Relaxed structures from a DFT study of Zr in place of Hf at the 180° domain wall on (010) in polar orthorhombic (Pca21) HfO2

They can include metastable forms and reference structures, such as a clean host or a free molecule. Learned potentials proposed many of the starting structures, and made any amorphous part.

The defect with the wall at one place (Hf71O144Zr), relaxed in r2SCAN+rVV10:
216
Lattice="5.013 5.2835 0 -5.013 5.2835 0 -0.0003 0.0006 45.7953" pbc="T T T"
O -1.299 1.579 0.004
O 1.208 3.773 0.002
O -1.298 4.155 0.008
O 3.715 4.155 0.008
O -3.806 6.348 0.005
O 1.207 6.348 0.005
O -1.299 6.863 0.004
O 1.208 9.056 0.002
Hf 0.037 2.548 1.236
Hf -2.468 5.383 1.238
Hf 2.545 5.383 1.238
Hf 0.037 7.832 1.236
O 1.742 1.909 2.273
O -0.765 6.023 2.274
O 4.248 6.023 2.274
O 1.742 7.193 2.273
O -0.822 3.412 2.857
O -3.329 4.519 2.857
O 1.684 4.518 2.857
O -0.822 8.696 2.857
Hf -2.54 2.795 3.922
Hf 2.473 2.795 3.922
Hf -0.033 5.135 3.922
Hf -0.033 10.418 3.923
O -1.273 1.45 4.937
O -3.78 6.48 4.936
O 1.233 6.48 4.936
O -1.273 6.733 4.937
O 1.23 3.845 5.287
O -1.276 4.084 5.287
O 3.737 4.084 5.287
O 1.23 9.129 5.287
Hf -0.019 2.48 6.301
Hf -2.525 5.45 6.302
Hf 2.488 5.449 6.302
Hf -0.019 7.763 6.302
O 1.782 1.939 7.301
O -0.725 5.99 7.301
O 4.288 5.99 7.301
O 1.782 7.222 7.301
O -0.731 3.35 7.999
O -3.237 4.578 7.999
O 1.776 4.578 7.998
O -0.731 8.634 7.999
Hf -2.533 2.812 9.001
Hf 2.48 2.811 9.001
Hf -0.026 5.117 9.001
Hf -0.026 10.4 9.001
O -1.279 1.427 9.995
O -3.786 6.501 9.995
O 1.227 6.501 9.995
O -1.279 6.711 9.995
O 1.227 3.86 10.373
O -1.279 4.068 10.373
O 3.734 4.068 10.374
O 1.227 9.143 10.374
Hf -0.026 2.474 11.367
Hf -2.532 5.454 11.367
Hf 2.481 5.454 11.368
Hf -0.026 7.757 11.367
O 1.784 1.941 12.364
O -0.723 5.986 12.365
O 4.29 5.986 12.364
O 1.784 7.224 12.365
O -0.723 3.344 13.072
O -3.23 4.583 13.072
O 1.783 4.583 13.072
O -0.723 8.628 13.072
Hf -2.533 2.812 14.069
Hf 2.48 2.812 14.069
Hf -0.027 5.115 14.069
Hf -0.027 10.399 14.068
O -1.282 1.426 15.063
O -3.788 6.501 15.063
O 1.225 6.501 15.063
O -1.281 6.709 15.063
O 1.226 3.858 15.442
O -1.281 4.069 15.442
O 3.732 4.068 15.441
O 1.226 9.142 15.442
Hf -0.029 2.474 16.435
Hf -2.536 5.452 16.436
Hf 2.478 5.452 16.435
Hf -0.029 7.758 16.435
O 1.772 1.935 17.439
O -0.734 5.992 17.439
O 4.28 5.99 17.438
O 1.773 7.219 17.437
O -0.729 3.347 18.134
O -3.234 4.58 18.137
O 1.778 4.579 18.135
O -0.727 8.63 18.135
Hf -2.53 2.806 19.134
Hf 2.486 2.806 19.134
Hf -0.023 5.118 19.133
Hf -0.022 10.404 19.136
O -1.28 1.441 20.145
O 1.225 6.484 20.147
O -3.786 6.485 20.156
O -1.282 6.723 20.152
O 1.23 3.832 20.5
O -1.277 4.088 20.502
O 3.735 4.09 20.497
O 1.23 9.12 20.502
Hf -0.04 2.49 21.515
Hf -2.542 5.433 21.514
Hf 2.464 5.432 21.511
Hf -0.036 7.773 21.516
O 1.662 1.855 22.604
O -0.827 6.047 22.579
O 4.176 6.049 22.568
O 1.678 7.153 22.582
O -0.765 3.369 23.17
O -3.262 4.535 23.165
O 1.736 4.541 23.159
O -0.776 8.655 23.158
Hf -2.474 2.737 24.206
Hf 2.547 2.742 24.203
Hf 0.036 5.186 24.201
Zr 0.044 10.494 24.2
O -1.301 1.519 25.447
O 1.21 3.712 25.435
O -1.297 4.22 25.438
O 3.716 4.221 25.437
O 1.212 6.414 25.426
O -1.294 6.797 25.432
O 1.214 8.99 25.445
O -3.801 6.425 25.466
Hf -0.12 2.742 26.673
Hf -2.63 5.183 26.677
Hf 2.381 5.193 26.668
Hf -0.13 8.025 26.671
O -1.826 3.381 27.712
O 3.18 3.381 27.706
O 0.677 4.553 27.705
O 0.677 9.833 27.712
O 0.73 1.88 28.3
O -1.772 6.056 28.292
O 3.239 6.053 28.293
O 0.735 7.16 28.288
Hf -0.056 0.155 29.358
Hf -0.055 5.437 29.357
Hf -2.562 7.778 29.358
Hf 2.451 7.776 29.357
O 1.185 3.84 30.371
O -1.322 4.092 30.372
O 3.691 4.092 30.371
O 1.185 9.121 30.372
O -1.319 1.443 30.723
O -3.825 6.488 30.724
O 1.187 6.487 30.72
O -1.319 6.727 30.721
Hf -0.07 2.809 31.737
Hf -2.576 5.122 31.737
Hf 2.436 5.122 31.737
Hf -0.07 8.092 31.737
O -1.87 3.349 32.737
O 3.143 3.35 32.737
O 0.636 4.58 32.737
O 0.636 9.864 32.737
O 0.641 1.937 33.434
O -1.865 5.993 33.433
O 3.147 5.993 33.434
O 0.642 7.22 33.433
Hf -0.064 0.17 34.436
Hf -0.064 5.453 34.436
Hf -2.571 7.76 34.435
Hf 2.443 7.759 34.435
O 1.189 3.858 35.432
O -1.318 4.071 35.432
O 3.695 4.071 35.432
O 1.189 9.141 35.432
O -1.318 1.429 35.808
O -3.824 6.5 35.808
O 1.189 6.5 35.808
O -1.318 6.713 35.807
Hf -0.064 2.811 36.804
Hf -2.571 5.117 36.804
Hf 2.442 5.117 36.803
Hf -0.064 8.094 36.804
O -1.866 3.35 37.807
O 3.147 3.351 37.807
O 0.641 4.577 37.807
O 0.641 9.861 37.807
O 0.635 1.937 38.503
O -1.871 5.99 38.503
O 3.142 5.99 38.503
O 0.635 7.221 38.503
Hf -0.072 0.165 39.503
Hf -0.072 5.448 39.502
Hf -2.579 7.762 39.502
Hf 2.434 7.762 39.502
O 1.185 3.844 40.518
O -1.321 4.083 40.518
O 3.692 4.083 40.518
O 1.185 9.127 40.518
O -1.325 1.449 40.868
O -3.831 6.478 40.868
O 1.182 6.478 40.868
O -1.325 6.732 40.868
Hf -0.058 2.793 41.882
Hf -2.564 5.133 41.882
Hf 2.448 5.133 41.882
Hf -0.058 8.077 41.882
O -1.774 3.41 42.948
O -4.28 4.515 42.948
O 0.733 4.515 42.948
O -1.774 8.694 42.948
O 0.674 1.905 43.53
O -1.833 6.019 43.532
O 3.18 6.019 43.532
O 0.674 7.188 43.53
Hf 2.377 2.545 44.566
Hf -0.129 5.38 44.568
Hf 4.885 5.38 44.568
Hf 2.377 7.829 44.566

The defect with the wall at one place (Hf71O144Zr), relaxed in r2SCAN+rVV10:
216
Lattice="5.013 5.2835 0 -5.013 5.2835 0 -0.0003 0.0006 45.7953" pbc="T T T"
O -1.298 1.58 0.004
O 1.208 3.773 0.002
O -1.297 4.155 0.009
O 3.716 4.155 0.009
O -3.805 6.349 0.005
O 1.208 6.349 0.005
O -1.298 6.863 0.004
O 1.208 9.056 0.002
Hf 0.037 2.549 1.237
Hf -2.468 5.383 1.239
Hf 2.545 5.383 1.238
Hf 0.037 7.832 1.237
O 1.742 1.91 2.273
O -0.765 6.024 2.274
O 4.248 6.024 2.274
O 1.742 7.194 2.273
O -0.823 3.413 2.857
O -3.33 4.52 2.857
O 1.683 4.52 2.857
O -0.823 8.697 2.857
Hf -2.54 2.796 3.922
Hf 2.473 2.796 3.922
Hf -0.034 5.135 3.923
Hf -0.034 10.419 3.923
O -1.274 1.451 4.937
O -3.781 6.481 4.936
O 1.232 6.481 4.936
O -1.275 6.734 4.937
O 1.229 3.846 5.287
O -1.277 4.085 5.287
O 3.736 4.085 5.287
O 1.229 9.13 5.287
Hf -0.02 2.481 6.302
Hf -2.527 5.451 6.302
Hf 2.486 5.45 6.302
Hf -0.02 7.764 6.302
O 1.78 1.939 7.301
O -0.726 5.991 7.301
O 4.286 5.991 7.301
O 1.78 7.223 7.301
O -0.733 3.351 7.999
O -3.239 4.579 7.999
O 1.774 4.579 7.999
O -0.733 8.635 7.999
Hf -2.536 2.813 9.001
Hf 2.477 2.813 9.001
Hf -0.029 5.118 9.001
Hf -0.029 10.401 9.001
O -1.283 1.428 9.995
O -3.789 6.502 9.995
O 1.224 6.502 9.995
O -1.283 6.711 9.995
O 1.224 3.861 10.373
O -1.283 4.069 10.373
O 3.73 4.069 10.374
O 1.224 9.144 10.374
Hf -0.029 2.474 11.367
Hf -2.535 5.455 11.367
Hf 2.478 5.455 11.367
Hf -0.029 7.758 11.367
O 1.782 1.943 12.363
O -0.725 5.987 12.364
O 4.288 5.987 12.363
O 1.782 7.226 12.364
O -0.726 3.345 13.072
O -3.232 4.584 13.072
O 1.781 4.584 13.073
O -0.726 8.628 13.073
Hf -2.536 2.814 14.069
Hf 2.476 2.814 14.069
Hf -0.03 5.115 14.069
Hf -0.03 10.399 14.068
O -1.284 1.425 15.061
O -3.791 6.504 15.06
O 1.222 6.504 15.061
O -1.284 6.709 15.061
O 1.222 3.862 15.442
O -1.284 4.067 15.442
O 3.729 4.067 15.442
O 1.222 9.145 15.442
Hf -0.03 2.473 16.434
Hf -2.537 5.455 16.434
Hf 2.477 5.455 16.434
Hf -0.03 7.757 16.434
O 1.781 1.942 17.43
O -0.727 5.987 17.431
O 4.288 5.986 17.43
O 1.78 7.226 17.43
O -0.726 3.345 18.139
O -3.232 4.585 18.14
O 1.781 4.584 18.14
O -0.725 8.628 18.14
Hf -2.537 2.813 19.135
Hf 2.478 2.813 19.135
Hf -0.03 5.115 19.134
Hf -0.03 10.4 19.137
O -1.285 1.426 20.126
O -3.791 6.503 20.131
O 1.221 6.502 20.128
O -1.285 6.709 20.131
O 1.223 3.859 20.509
O -1.283 4.067 20.509
O 3.728 4.068 20.508
O 1.223 9.144 20.51
Hf -0.032 2.476 21.501
Hf -2.535 5.454 21.502
Hf 2.471 5.452 21.5
Hf -0.029 7.756 21.503
O 1.765 1.928 22.513
O -0.731 5.987 22.503
O 4.274 5.99 22.494
O 1.773 7.217 22.507
O -0.721 3.342 23.207
O -3.22 4.573 23.203
O 1.784 4.578 23.204
O -0.732 8.622 23.201
Hf -2.526 2.808 24.207
Hf 2.486 2.805 24.207
Hf -0.018 5.121 24.205
Zr -0.023 10.413 24.201
O -1.279 1.451 25.233
O -3.776 6.492 25.233
O 1.232 6.485 25.221
O -1.274 6.724 25.219
O 1.233 3.839 25.572
O -1.271 4.094 25.57
O 3.737 4.085 25.577
O 1.24 9.117 25.579
Hf -0.03 2.496 26.591
Hf -2.536 5.435 26.59
Hf 2.474 5.438 26.59
Hf -0.032 7.775 26.587
O 1.684 1.874 27.66
O -0.82 6.053 27.653
O 4.19 6.054 27.656
O 1.683 7.157 27.656
O -0.765 3.381 28.238
O -3.269 4.548 28.239
O 1.742 4.548 28.236
O -0.762 8.663 28.237
Hf -2.468 2.739 29.274
Hf 2.547 2.741 29.274
Hf 0.039 5.19 29.274
Hf 0.041 10.473 29.273
O -1.295 1.515 30.507
O 1.21 3.708 30.507
O -1.296 4.222 30.508
O 3.718 4.222 30.507
O -3.802 6.415 30.509
O 1.212 6.415 30.506
O -1.294 6.797 30.505
O 1.21 8.99 30.508
Hf -0.126 2.739 31.739
Hf -2.633 5.188 31.74
Hf 2.38 5.189 31.74
Hf -0.127 8.023 31.74
O -1.827 3.38 32.778
O 3.185 3.38 32.777
O 0.679 4.548 32.777
O 0.679 9.831 32.778
O 0.736 1.874 33.358
O -1.77 6.054 33.358
O 3.243 6.054 33.358
O 0.736 7.157 33.357
Hf -0.056 0.151 34.424
Hf -0.056 5.435 34.424
Hf -2.563 7.776 34.424
Hf 2.45 7.776 34.424
O 1.184 3.835 35.441
O -1.322 4.093 35.441
O 3.691 4.092 35.441
O 1.184 9.118 35.441
O -1.32 1.444 35.788
O -3.826 6.483 35.788
O 1.186 6.483 35.788
O -1.32 6.728 35.788
Hf -0.07 2.805 36.805
Hf -2.576 5.122 36.805
Hf 2.437 5.122 36.805
Hf -0.07 8.088 36.805
O -1.86 3.354 37.812
O 3.153 3.354 37.812
O 0.646 4.573 37.812
O 0.646 9.856 37.812
O 0.646 1.931 38.496
O -1.861 5.996 38.495
O 3.152 5.996 38.496
O 0.646 7.214 38.495
Hf -0.07 0.162 39.502
Hf -0.07 5.446 39.502
Hf -2.577 7.764 39.501
Hf 2.436 7.764 39.502
O 1.186 3.841 40.52
O -1.321 4.085 40.52
O 3.692 4.085 40.52
O 1.186 9.124 40.52
O -1.324 1.45 40.866
O -3.83 6.476 40.866
O 1.183 6.476 40.866
O -1.324 6.734 40.866
Hf -0.057 2.792 41.882
Hf -2.564 5.134 41.883
Hf 2.449 5.134 41.883
Hf -0.057 8.076 41.883
O -1.771 3.411 42.95
O -1.771 8.695 42.95
O -4.278 4.514 42.95
O 0.735 4.514 42.95
O 0.677 1.903 43.529
O -1.83 6.02 43.531
O 3.183 6.02 43.531
O 0.677 7.187 43.529
Hf 2.377 2.546 44.566
Hf -0.128 5.38 44.568
Hf 4.885 5.38 44.568
Hf 2.377 7.83 44.566
